Relaxed structures: P42/mnm MoO2(101) on P42/mnm SnO2(101)

1 cell of MoO2(101) on 1 of SnO2(101), with [010] along [010]; the film is strained by +2.2% and −3.3% in the plane and +0.8% along its normal. The learned potential PET-MAD placed the film on the substrate, for up to three pairs of terminations. DFT then relaxed up to 6 Å on each side of the interface, with the rest of the substrate held and the rest of the film rigid, and the same atoms of each slab alone.

The slab of P42/mnm SnO2(101) alone (28 O and 14 Sn atoms), relaxed in r2SCAN+rVV10:
42
Lattice="4.7519 0 0 0 5.7317 0 0 0 30.72" pbc="T T F"
O 0.876 0.989 6.56
O 1.494 3.851 6.559
Sn 2.195 2.227 7.433
Sn 0.182 5.092 7.433
O 3.286 0.513 8.131
O 3.84 3.379 8.133
O 1.455 2.027 9.314
O 0.92 4.892 9.315
Sn 2.407 0.357 10.04
Sn 4.72 3.222 10.04
O 3.825 1.568 10.861
O 3.3 4.433 10.859
O 1.452 0.232 11.888
O 0.923 3.098 11.888
Sn 0 1.436 12.7
Sn 2.376 4.302 12.7
O 3.3 2.64 13.512
O 3.828 5.506 13.512
O 0.923 1.306 14.545
O 1.452 4.172 14.545
Sn 2.376 2.51 15.357
Sn 0 5.376 15.357
O 3.3 0.848 16.169
O 3.828 3.714 16.169
O 1.452 2.38 17.202
O 0.923 5.246 17.202
Sn 2.376 0.718 18.014
Sn 0 3.584 18.014
O 3.828 1.922 18.826
O 3.3 4.788 18.826
O 1.453 0.591 19.857
O 0.923 3.457 19.857
Sn 0.032 1.797 20.671
Sn 2.344 4.662 20.671
O 3.829 0.126 21.403
O 3.299 2.992 21.403
O 0.91 1.644 22.58
O 1.466 4.51 22.58
Sn 2.557 2.799 23.277
Sn 4.571 5.664 23.277
O 3.26 1.176 24.146
O 3.868 4.042 24.146
